Relaxed structures: Pnnm FeSe2(010) on Cmc21 Zn2PN3(100)

3 cells of FeSe2(010) on 2 of Zn2PN3(100), with [100] along [001]; the film is strained by +3.1% and +1.5% in the plane and −0.6% along its normal. The learned potential PET-MAD placed the film on the substrate, for up to three pairs of terminations. DFT then relaxed up to 6 Å on each side of the interface, with the rest of the substrate held and the rest of the film rigid, and the same atoms of each slab alone.

The interface (24 Fe, 48 N, 16 P, 48 Se and 32 Zn atoms), relaxed in r2SCAN+rVV10:
168
Lattice="4.9199 0 0 0 10.8756 0 0 0 53.76" pbc="T T F"
N 1.987 1.644 6.609
N 4.447 3.795 6.61
N 1.987 7.082 6.609
N 4.447 9.233 6.61
Zn 0.092 1.952 6.696
Zn 2.554 3.486 6.698
Zn 0.092 7.389 6.696
Zn 2.554 8.924 6.698
N 4.109 0.652 7.979
P 2.394 0.882 7.96
P 4.854 4.558 7.96
N 1.65 4.788 7.98
N 4.109 6.09 7.979
P 2.394 6.32 7.96
P 4.854 9.996 7.96
N 1.65 10.226 7.98
N 1.997 1.648 9.338
N 4.457 3.79 9.337
N 1.997 7.086 9.338
N 4.457 9.228 9.337
Zn 0.005 1.855 9.561
Zn 2.465 3.583 9.56
Zn 0.005 7.293 9.561
Zn 2.465 9.021 9.56
Zn 2.457 0.866 11.11
Zn 4.915 4.571 11.111
Zn 2.457 6.304 11.11
Zn 4.915 10.009 11.111
N 4.45 1.066 11.315
N 1.99 4.371 11.315
N 4.45 6.504 11.315
N 1.99 9.809 11.315
P 4.857 1.851 12.658
N 1.639 2.075 12.658
N 4.099 3.363 12.658
P 2.397 3.587 12.658
P 4.857 7.289 12.658
N 1.639 7.513 12.658
N 4.099 8.8 12.658
P 2.397 9.025 12.658
N 4.45 1.066 14.002
N 1.99 4.371 14.002
N 4.45 6.504 14.002
N 1.99 9.809 14.002
Zn 2.459 0.866 14.192
Zn 4.919 4.572 14.192
Zn 2.459 6.303 14.192
Zn 4.919 10.01 14.192
Zn 4.919 1.853 15.779
Zn 2.459 3.584 15.779
Zn 4.919 7.291 15.779
Zn 2.459 9.022 15.779
N 1.99 1.653 15.969
N 4.45 3.785 15.969
N 1.99 7.09 15.969
N 4.45 9.223 15.969
N 4.099 0.644 17.313
P 2.397 0.868 17.313
P 4.857 4.57 17.313
N 1.639 4.794 17.313
N 4.099 6.082 17.313
P 2.397 6.306 17.313
P 4.857 10.008 17.313
N 1.639 10.232 17.313
N 1.983 1.651 18.659
N 4.446 3.78 18.654
N 1.987 7.087 18.664
N 4.446 9.219 18.656
Zn 2.456 3.578 18.829
Zn 2.459 9.013 18.835
Zn 4.913 1.849 18.866
Zn 4.919 7.293 18.87
Zn 2.439 0.852 20.437
Zn 4.913 4.604 20.395
Zn 4.916 10.01 20.421
Zn 2.45 6.334 20.464
N 4.429 1.061 20.64
N 1.984 4.388 20.569
N 1.984 9.782 20.594
N 4.449 6.541 20.667
N 1.616 2.087 21.937
N 4.083 3.387 21.935
P 2.371 3.608 21.937
P 4.831 1.865 21.992
P 4.833 7.317 22.049
N 4.096 8.84 22.02
P 2.386 9.085 22.005
N 1.625 7.55 22.065
N 1.965 4.377 23.266
Zn 0.05 4.667 23.267
N 2.006 9.98 23.263
N 4.407 1.134 23.367
N 4.385 6.53 23.386
Zn 0.045 10.136 23.354
Zn 2.458 0.999 23.512
Zn 2.462 6.266 23.49
Se 1.256 2.049 25.599
Se 1.234 5.854 25.754
Se 0.994 9.355 25.781
Fe 4.814 0.327 26.533
Fe 4.829 3.948 26.487
Fe 4.8 7.555 26.577
Se 3.356 2.144 27.098
Se 3.329 9.385 27.131
Se 3.367 5.739 27.16
Se 0.9 3.94 28.54
Se 0.889 0.325 28.555
Se 0.885 7.568 28.586
Fe 2.278 2.135 29.27
Fe 2.283 5.747 29.296
Fe 2.273 9.384 29.278
Se 3.683 0.325 30.024
Se 3.688 3.938 30.023
Se 3.679 7.568 30.039
Se 1.229 2.129 31.4
Se 1.229 5.754 31.4
Se 1.229 9.379 31.4
Fe 4.742 0.32 32.14
Fe 4.742 3.945 32.14
Fe 4.742 7.571 32.14
Se 3.333 2.141 32.88
Se 3.333 5.766 32.88
Se 3.333 9.392 32.88
Se 0.871 0.327 34.255
Se 0.871 3.952 34.255
Se 0.871 7.577 34.255
Fe 2.281 2.133 34.994
Fe 2.281 5.758 34.994
Fe 2.281 9.384 34.994
Se 3.687 0.316 35.734
Se 3.687 3.941 35.734
Se 3.687 7.566 35.734
Se 1.229 2.129 37.109
Se 1.229 5.754 37.109
Se 1.229 9.379 37.109
Fe 4.742 0.32 37.849
Fe 4.742 3.945 37.849
Fe 4.742 7.571 37.849
Se 3.333 2.141 38.588
Se 3.333 5.766 38.588
Se 3.333 9.392 38.588
Se 0.871 0.327 39.963
Se 0.871 3.952 39.963
Se 0.871 7.577 39.963
Fe 2.281 2.133 40.703
Fe 2.281 5.758 40.703
Fe 2.281 9.384 40.703
Se 3.687 0.316 41.443
Se 3.687 3.941 41.443
Se 3.687 7.566 41.443
Se 1.221 2.13 42.811
Se 1.221 5.756 42.811
Se 1.221 9.381 42.811
Fe 4.734 0.317 43.552
Fe 4.734 3.942 43.552
Fe 4.734 7.567 43.552
Se 3.345 2.131 44.286
Se 3.345 5.756 44.286
Se 3.345 9.382 44.286
Se 0.866 0.317 45.733
Se 0.866 3.943 45.733
Se 0.866 7.568 45.733
Fe 2.379 2.129 46.291
Fe 2.379 5.754 46.291
Fe 2.379 9.38 46.291
Se 3.634 0.318 47.143
Se 3.634 3.943 47.143
Se 3.634 7.569 47.143

The strained slab of Pnnm FeSe2(010) alone (24 Fe and 48 Se atoms), relaxed in r2SCAN+rVV10:
72
Lattice="4.9199 0 0 0 10.8756 0 0 0 34.56" pbc="T T F"
Se 1.143 2.128 6.556
Se 1.143 5.753 6.556
Se 1.143 9.378 6.556
Fe 4.819 0.315 7.395
Fe 4.819 3.94 7.395
Fe 4.819 7.566 7.395
Se 3.326 2.128 7.971
Se 3.326 5.753 7.971
Se 3.326 9.378 7.971
Se 0.879 0.315 9.415
Se 0.879 3.94 9.415
Se 0.879 7.565 9.415
Fe 2.266 2.127 10.136
Fe 2.266 5.753 10.136
Fe 2.266 9.378 10.136
Se 3.672 0.315 10.883
Se 3.672 3.941 10.883
Se 3.672 7.566 10.883
Se 1.22 2.126 12.256
Se 1.22 5.751 12.256
Se 1.22 9.376 12.256
Fe 4.732 0.317 12.996
Fe 4.732 3.943 12.996
Fe 4.732 7.568 12.996
Se 3.323 2.139 13.736
Se 3.323 5.764 13.736
Se 3.323 9.389 13.736
Se 0.862 0.324 15.111
Se 0.862 3.949 15.111
Se 0.862 7.575 15.111
Fe 2.271 2.131 15.85
Fe 2.271 5.756 15.85
Fe 2.271 9.381 15.85
Se 3.677 0.313 16.59
Se 3.677 3.939 16.59
Se 3.677 7.564 16.59
Se 1.22 2.126 17.965
Se 1.22 5.751 17.965
Se 1.22 9.376 17.965
Fe 4.732 0.317 18.705
Fe 4.732 3.943 18.705
Fe 4.732 7.568 18.705
Se 3.323 2.139 19.444
Se 3.323 5.764 19.444
Se 3.323 9.389 19.444
Se 0.862 0.324 20.819
Se 0.862 3.949 20.819
Se 0.862 7.575 20.819
Fe 2.271 2.131 21.559
Fe 2.271 5.756 21.559
Fe 2.271 9.381 21.559
Se 3.677 0.313 22.299
Se 3.677 3.939 22.299
Se 3.677 7.564 22.299
Se 1.212 2.128 23.667
Se 1.212 5.753 23.667
Se 1.212 9.378 23.667
Fe 4.724 0.314 24.409
Fe 4.724 3.939 24.409
Fe 4.724 7.564 24.409
Se 3.335 2.129 25.142
Se 3.335 5.754 25.142
Se 3.335 9.379 25.142
Se 0.857 0.315 26.589
Se 0.857 3.94 26.589
Se 0.857 7.565 26.589
Fe 2.37 2.127 27.147
Fe 2.37 5.752 27.147
Fe 2.37 9.377 27.147
Se 3.624 0.316 27.999
Se 3.624 3.941 27.999
Se 3.624 7.566 27.999
